Relaxed structures from a DFT study of the etch step *RuOCl + *Cl → RuOCl2(g) (the Ru is an adatom, and takes Cl from the terrace) on Ru(0001) with 1.0 Cl per nm² on its terrace

They can include metastable forms and reference structures, such as a clean host or a free molecule. Learned potentials proposed many of the starting structures, and made any amorphous part.

A slab (2 Cl, 1 O and 65 Ru atoms), relaxed in r2SCAN+rVV10 with the first 32 atoms held:
68
Lattice="10.788 0 0 -5.394 9.3427 0 0 0 22.5" pbc="T T F"
Ru 0 1.557 6
Ru 2.697 1.557 6
Ru 5.394 1.557 6
Ru 8.091 1.557 6
Ru -1.348 3.893 6
Ru 1.349 3.893 6
Ru 4.046 3.893 6
Ru 6.743 3.893 6
Ru -2.697 6.229 6
Ru 0 6.229 6
Ru 2.697 6.229 6
Ru 5.394 6.229 6
Ru -4.045 8.564 6
Ru -1.348 8.564 6
Ru 1.349 8.564 6
Ru 4.046 8.564 6
Ru 1.349 0.779 8.126
Ru 4.045 0.779 8.126
Ru 6.743 0.779 8.126
Ru 9.44 0.779 8.126
Ru 0 3.114 8.126
Ru 2.697 3.114 8.126
Ru 5.394 3.114 8.126
Ru 8.091 3.114 8.126
Ru -1.348 5.45 8.126
Ru 1.349 5.45 8.126
Ru 4.046 5.45 8.126
Ru 6.743 5.45 8.126
Ru -2.697 7.786 8.126
Ru 0 7.786 8.126
Ru 2.697 7.786 8.126
Ru 5.394 7.786 8.126
Ru 5.39 1.561 10.249
Ru 6.737 3.892 10.25
Ru -2.699 6.224 10.242
Ru -0.014 6.227 10.237
Ru 5.4 6.233 10.226
Ru -0.003 1.55 10.259
Ru 2.686 1.557 10.267
Ru 8.094 1.558 10.254
Ru -1.351 3.894 10.26
Ru 1.348 3.896 10.263
Ru 4.042 3.891 10.262
Ru 2.692 6.236 10.251
Ru -4.042 8.571 10.262
Ru -1.362 8.566 10.25
Ru 1.363 8.559 10.258
Ru 4.03 8.562 10.259
Ru 1.319 0.761 12.298
Ru 4.044 0.756 12.303
Ru 6.733 0.783 12.316
Ru 9.447 0.785 12.302
Ru -0.037 3.108 12.304
Ru 5.433 3.144 12.298
Ru 8.09 3.126 12.297
Ru -1.337 5.435 12.299
Ru 1.187 5.377 12.347
Ru 4.2 5.383 12.339
Ru 6.717 5.449 12.296
Ru -2.729 7.749 12.292
Ru -0.034 7.803 12.297
Ru 5.424 7.81 12.291
Ru 2.684 3.109 12.366
Ru 2.717 7.85 12.409
Ru 2.705 5.754 14.112
Cl -0.024 9.338 14.232
O 2.751 7.584 14.335
Cl 2.722 3.486 14.809

A slab (2 Cl, 1 O and 65 Ru atoms), relaxed in r2SCAN+rVV10 with the first 32 atoms held:
68
Lattice="10.788 0 0 -5.394 9.3427 0 0 0 22.5" pbc="T T F"
Ru 0 1.557 6
Ru 2.697 1.557 6
Ru 5.394 1.557 6
Ru 8.091 1.557 6
Ru -1.348 3.893 6
Ru 1.349 3.893 6
Ru 4.046 3.893 6
Ru 6.743 3.893 6
Ru -2.697 6.229 6
Ru 0 6.229 6
Ru 2.697 6.229 6
Ru 5.394 6.229 6
Ru -4.045 8.564 6
Ru -1.348 8.564 6
Ru 1.349 8.564 6
Ru 4.046 8.564 6
Ru 1.349 0.779 8.126
Ru 4.045 0.779 8.126
Ru 6.743 0.779 8.126
Ru 9.44 0.779 8.126
Ru 0 3.114 8.126
Ru 2.697 3.114 8.126
Ru 5.394 3.114 8.126
Ru 8.091 3.114 8.126
Ru -1.348 5.45 8.126
Ru 1.349 5.45 8.126
Ru 4.046 5.45 8.126
Ru 6.743 5.45 8.126
Ru -2.697 7.786 8.126
Ru 0 7.786 8.126
Ru 2.697 7.786 8.126
Ru 5.394 7.786 8.126
Ru -2.702 6.221 10.24
Ru -0.009 6.229 10.225
Ru 5.405 6.233 10.229
Ru 0.002 1.558 10.26
Ru 2.695 1.551 10.259
Ru 5.394 1.553 10.254
Ru 8.085 1.555 10.256
Ru -1.344 3.886 10.256
Ru 1.347 3.89 10.257
Ru 4.043 3.892 10.26
Ru 6.741 3.896 10.254
Ru 2.69 6.237 10.254
Ru -4.049 8.571 10.263
Ru -1.359 8.578 10.252
Ru 1.368 8.566 10.27
Ru 4.032 8.558 10.263
Ru 1.326 0.771 12.295
Ru 4.057 0.796 12.29
Ru 6.745 0.799 12.304
Ru 9.442 0.785 12.302
Ru -0.027 3.1 12.304
Ru 5.427 3.109 12.303
Ru 8.085 3.102 12.298
Ru 1.224 5.372 12.328
Ru 4.202 5.38 12.342
Ru 6.695 5.434 12.294
Ru -1.326 5.452 12.314
Ru -2.699 7.771 12.309
Ru -0.035 7.807 12.29
Ru 5.412 7.806 12.294
Ru 2.697 3.092 12.374
Ru 2.703 7.875 12.424
Ru 2.689 5.754 14.113
Cl -1.361 7.019 14.245
O 2.694 7.582 14.35
Cl 2.697 3.501 14.827

A slab (2 Cl, 1 O and 65 Ru atoms), relaxed in r2SCAN+rVV10 with the first 32 atoms held:
68
Lattice="10.788 0 0 -5.394 9.3427 0 0 0 22.5" pbc="T T F"
Ru 0 1.557 6
Ru 2.697 1.557 6
Ru 5.394 1.557 6
Ru 8.091 1.557 6
Ru -1.348 3.893 6
Ru 1.349 3.893 6
Ru 4.046 3.893 6
Ru 6.743 3.893 6
Ru -2.697 6.229 6
Ru 0 6.229 6
Ru 2.697 6.229 6
Ru 5.394 6.229 6
Ru -4.045 8.564 6
Ru -1.348 8.564 6
Ru 1.349 8.564 6
Ru 4.046 8.564 6
Ru 1.349 0.779 8.126
Ru 4.045 0.779 8.126
Ru 6.743 0.779 8.126
Ru 9.44 0.779 8.126
Ru 0 3.114 8.126
Ru 2.697 3.114 8.126
Ru 5.394 3.114 8.126
Ru 8.091 3.114 8.126
Ru -1.348 5.45 8.126
Ru 1.349 5.45 8.126
Ru 4.046 5.45 8.126
Ru 6.743 5.45 8.126
Ru -2.697 7.786 8.126
Ru 0 7.786 8.126
Ru 2.697 7.786 8.126
Ru 5.394 7.786 8.126
Ru 6.737 3.894 10.229
Ru -2.704 6.23 10.246
Ru -0.012 6.233 10.232
Ru 5.405 6.241 10.228
Ru 2.693 1.549 10.258
Ru -0.002 1.554 10.253
Ru 5.383 1.556 10.256
Ru 8.095 1.555 10.253
Ru -1.344 3.888 10.254
Ru 1.342 3.89 10.267
Ru 4.041 3.884 10.263
Ru 2.696 6.235 10.256
Ru -4.042 8.573 10.259
Ru -1.356 8.571 10.262
Ru 1.359 8.559 10.265
Ru 4.03 8.564 10.266
Ru 4.044 0.748 12.296
Ru 1.333 0.763 12.301
Ru 6.73 0.754 12.29
Ru 9.447 0.784 12.3
Ru -0.031 3.106 12.303
Ru 5.417 3.119 12.313
Ru 8.092 3.12 12.324
Ru 1.191 5.382 12.346
Ru 4.14 5.407 12.308
Ru -1.306 5.466 12.286
Ru 6.718 5.452 12.32
Ru -2.693 7.783 12.296
Ru -0.037 7.813 12.294
Ru 5.425 7.819 12.29
Ru 2.682 3.094 12.368
Ru 2.697 7.876 12.419
Ru 2.708 5.777 14.121
Cl 6.754 3.889 14.25
O 2.718 7.606 14.352
Cl 2.71 3.51 14.813

A slab (2 Cl, 1 O and 65 Ru atoms, net moment 0.6 μB), relaxed in r2SCAN+rVV10 with the first 32 atoms held:
68
Lattice="10.788 0 0 -5.394 9.3427 0 0 0 22.5" pbc="T T F"
Ru 0 1.557 6
Ru 2.697 1.557 6
Ru 5.394 1.557 6
Ru 8.091 1.557 6
Ru -1.348 3.893 6
Ru 1.349 3.893 6
Ru 4.046 3.893 6
Ru 6.743 3.893 6
Ru -2.697 6.229 6
Ru 0 6.229 6
Ru 2.697 6.229 6
Ru 5.394 6.229 6
Ru -4.045 8.564 6
Ru -1.348 8.564 6
Ru 1.349 8.564 6
Ru 4.046 8.564 6
Ru 1.349 0.779 8.126
Ru 4.045 0.779 8.126
Ru 6.743 0.779 8.126
Ru 9.44 0.779 8.126
Ru 0 3.114 8.126
Ru 2.697 3.114 8.126
Ru 5.394 3.114 8.126
Ru 8.091 3.114 8.126
Ru -1.348 5.45 8.126
Ru 1.349 5.45 8.126
Ru 4.046 5.45 8.126
Ru 6.743 5.45 8.126
Ru -2.697 7.786 8.126
Ru 0 7.786 8.126
Ru 2.697 7.786 8.126
Ru 5.394 7.786 8.126
Ru 5.391 1.56 10.25
Ru 6.737 3.892 10.249
Ru -2.7 6.225 10.242
Ru -0.014 6.226 10.237
Ru 2.692 6.234 10.248
Ru 5.401 6.233 10.226
Ru -0.003 1.551 10.259
Ru 2.686 1.558 10.268
Ru 8.094 1.558 10.255
Ru -1.351 3.895 10.259
Ru 1.348 3.896 10.262
Ru 4.042 3.89 10.261
Ru -4.042 8.571 10.262
Ru -1.362 8.567 10.25
Ru 1.363 8.559 10.259
Ru 4.029 8.562 10.26
Ru 1.319 0.761 12.298
Ru 4.044 0.757 12.303
Ru 6.732 0.783 12.317
Ru 9.447 0.787 12.302
Ru -0.036 3.108 12.303
Ru 5.432 3.145 12.297
Ru 8.09 3.127 12.297
Ru -1.337 5.435 12.298
Ru 1.19 5.38 12.342
Ru 4.196 5.386 12.334
Ru 6.715 5.45 12.295
Ru -2.729 7.75 12.293
Ru -0.035 7.804 12.297
Ru 5.424 7.811 12.291
Ru 2.683 3.112 12.367
Ru 2.716 7.843 12.408
Ru 2.706 5.762 14.129
Cl -0.024 9.338 14.232
O 2.751 7.589 14.343
Cl 2.719 3.493 14.815

A molecule (2 Cl, 1 O and 1 Ru atoms), relaxed in r2SCAN+rVV10:
4
pbc="F F F"
Ru 0.092 0.158 -0.095
O 0.806 1.407 -0.848
Cl -1.854 -0.662 -0.669
Cl 0.956 -0.904 1.612

A molecule (2 Cl, 1 O and 1 Ru atoms, net moment 2 μB), relaxed in r2SCAN+rVV10:
4
pbc="F F F"
Ru 0.119 0 0.003
O 1.778 0.012 0.029
Cl -0.96 1.9 -0.007
Cl -0.936 -1.913 -0.025

A slab (2 Cl, 1 O and 65 Ru atoms), relaxed in r2SCAN+rVV10 with the first 32 atoms held:
68
Lattice="10.788 0 0 -5.394 9.3427 0 0 0 22.5" pbc="T T F"
Ru 0 1.557 6
Ru 2.697 1.557 6
Ru 5.394 1.557 6
Ru 8.091 1.557 6
Ru -1.348 3.893 6
Ru 1.349 3.893 6
Ru 4.046 3.893 6
Ru 6.743 3.893 6
Ru -2.697 6.229 6
Ru 0 6.229 6
Ru 2.697 6.229 6
Ru 5.394 6.229 6
Ru -4.045 8.564 6
Ru -1.348 8.564 6
Ru 1.349 8.564 6
Ru 4.046 8.564 6
Ru 1.349 0.779 8.126
Ru 4.045 0.779 8.126
Ru 6.743 0.779 8.126
Ru 9.44 0.779 8.126
Ru 0 3.114 8.126
Ru 2.697 3.114 8.126
Ru 5.394 3.114 8.126
Ru 8.091 3.114 8.126
Ru -1.348 5.45 8.126
Ru 1.349 5.45 8.126
Ru 4.046 5.45 8.126
Ru 6.743 5.45 8.126
Ru -2.697 7.786 8.126
Ru 0 7.786 8.126
Ru 2.697 7.786 8.126
Ru 5.394 7.786 8.126
Ru 2.694 1.536 10.242
Ru 8.087 1.561 10.25
Ru 2.7 6.225 10.239
Ru 5.404 6.229 10.244
Ru -4.054 8.566 10.249
Ru 0.005 1.559 10.25
Ru 5.389 1.574 10.251
Ru -1.354 3.891 10.258
Ru 1.336 3.902 10.254
Ru 4.052 3.903 10.262
Ru 6.734 3.897 10.261
Ru -2.69 6.231 10.26
Ru -0.004 6.229 10.251
Ru -1.352 8.554 10.251
Ru 1.345 8.563 10.265
Ru 4.043 8.561 10.253
Ru 4.058 0.742 12.322
Ru 1.321 0.764 12.302
Ru 6.752 0.786 12.297
Ru 9.445 0.786 12.291
Ru 2.574 3.022 12.332
Ru -0.024 3.1 12.307
Ru 8.087 3.124 12.298
Ru -1.32 5.452 12.3
Ru 6.755 5.471 12.296
Ru -2.704 7.777 12.296
Ru -0.004 7.776 12.293
Ru 2.695 7.814 12.294
Ru 5.398 7.788 12.299
Ru 5.448 3.099 12.403
Ru 1.357 5.439 12.378
Ru 4.067 5.541 12.378
O 2.756 5.575 13.889
Ru 3.648 3.844 14.199
Cl 4.981 1.752 14.419
Cl 2.905 3.655 16.319

A slab (2 Cl, 1 O and 65 Ru atoms, net moment 0.9 μB), relaxed in r2SCAN+rVV10 with the first 32 atoms held:
68
Lattice="10.788 0 0 -5.394 9.3427 0 0 0 22.5" pbc="T T F"
Ru 0 1.557 6
Ru 2.697 1.557 6
Ru 5.394 1.557 6
Ru 8.091 1.557 6
Ru -1.348 3.893 6
Ru 1.349 3.893 6
Ru 4.046 3.893 6
Ru 6.743 3.893 6
Ru -2.697 6.229 6
Ru 0 6.229 6
Ru 2.697 6.229 6
Ru 5.394 6.229 6
Ru -4.045 8.564 6
Ru -1.348 8.564 6
Ru 1.349 8.564 6
Ru 4.046 8.564 6
Ru 1.349 0.779 8.126
Ru 4.045 0.779 8.126
Ru 6.743 0.779 8.126
Ru 9.44 0.779 8.126
Ru 0 3.114 8.126
Ru 2.697 3.114 8.126
Ru 5.394 3.114 8.126
Ru 8.091 3.114 8.126
Ru -1.348 5.45 8.126
Ru 1.349 5.45 8.126
Ru 4.046 5.45 8.126
Ru 6.743 5.45 8.126
Ru -2.697 7.786 8.126
Ru 0 7.786 8.126
Ru 2.697 7.786 8.126
Ru 5.394 7.786 8.126
Ru 2.693 1.561 10.249
Ru 4.045 3.893 10.232
Ru -2.684 6.22 10.247
Ru -0.01 6.233 10.234
Ru 2.694 6.23 10.237
Ru 5.418 6.237 10.201
Ru -4.045 8.575 10.248
Ru -0.001 1.552 10.256
Ru 5.394 1.574 10.271
Ru 8.093 1.559 10.258
Ru -1.359 3.894 10.259
Ru 1.342 3.885 10.259
Ru 6.736 3.872 10.27
Ru -1.345 8.558 10.271
Ru 1.346 8.56 10.264
Ru 4.028 8.566 10.268
Ru 4.058 0.737 12.287
Ru 1.339 0.819 12.293
Ru 6.742 0.79 12.302
Ru 9.432 0.8 12.301
Ru -0.033 3.087 12.313
Ru 8.07 3.089 12.307
Ru -1.29 5.428 12.295
Ru 1.314 5.382 12.33
Ru 4.081 5.507 12.27
Ru 6.75 5.46 12.292
Ru -2.708 7.761 12.319
Ru -0.007 7.771 12.292
Ru 5.409 7.779 12.287
Ru 5.352 3.081 12.395
Ru 2.667 7.793 12.359
Ru 2.638 3.015 12.475
O 3.931 3.106 13.97
Ru 3.102 4.883 14.235
Cl 6.74 6.992 14.242
Cl 2.557 7.123 14.771

A slab (2 Cl, 1 O and 65 Ru atoms), relaxed in r2SCAN+rVV10 with the first 32 atoms held:
68
Lattice="10.788 0 0 -5.394 9.3427 0 0 0 22.5" pbc="T T F"
Ru 0 1.557 6
Ru 2.697 1.557 6
Ru 5.394 1.557 6
Ru 8.091 1.557 6
Ru -1.348 3.893 6
Ru 1.349 3.893 6
Ru 4.046 3.893 6
Ru 6.743 3.893 6
Ru -2.697 6.229 6
Ru 0 6.229 6
Ru 2.697 6.229 6
Ru 5.394 6.229 6
Ru -4.045 8.564 6
Ru -1.348 8.564 6
Ru 1.349 8.564 6
Ru 4.046 8.564 6
Ru 1.349 0.779 8.126
Ru 4.045 0.779 8.126
Ru 6.743 0.779 8.126
Ru 9.44 0.779 8.126
Ru 0 3.114 8.126
Ru 2.697 3.114 8.126
Ru 5.394 3.114 8.126
Ru 8.091 3.114 8.126
Ru -1.348 5.45 8.126
Ru 1.349 5.45 8.126
Ru 4.046 5.45 8.126
Ru 6.743 5.45 8.126
Ru -2.697 7.786 8.126
Ru 0 7.786 8.126
Ru 2.697 7.786 8.126
Ru 5.394 7.786 8.126
Ru 2.692 1.541 10.211
Ru 8.091 1.558 10.248
Ru 1.354 3.899 10.245
Ru 4.031 3.894 10.248
Ru -0.006 6.231 10.245
Ru 5.39 6.235 10.241
Ru -1.353 8.567 10.249
Ru -0.003 1.567 10.256
Ru 5.391 1.555 10.251
Ru -1.341 3.884 10.263
Ru 6.741 3.892 10.253
Ru -2.709 6.235 10.274
Ru 2.685 6.234 10.273
Ru -4.054 8.56 10.252
Ru 1.348 8.566 10.256
Ru 4.045 8.569 10.256
Ru 1.361 0.768 12.288
Ru 4.041 0.77 12.292
Ru 6.744 0.785 12.294
Ru 9.457 0.82 12.301
Ru 5.422 3.108 12.319
Ru 8.104 3.094 12.296
Ru -1.387 5.471 12.284
Ru 6.736 5.466 12.298
Ru -2.701 7.825 12.3
Ru 0.003 7.797 12.296
Ru 2.687 7.812 12.311
Ru 5.375 7.798 12.293
Ru 2.755 3.01 12.372
Ru -0.035 3.145 12.388
Ru 4.041 5.521 12.377
Ru 1.251 5.592 12.45
O 0.626 4.372 13.897
Ru 2.559 4.263 14.235
Cl 5.095 4.454 14.387
Cl 2.441 3.492 16.351
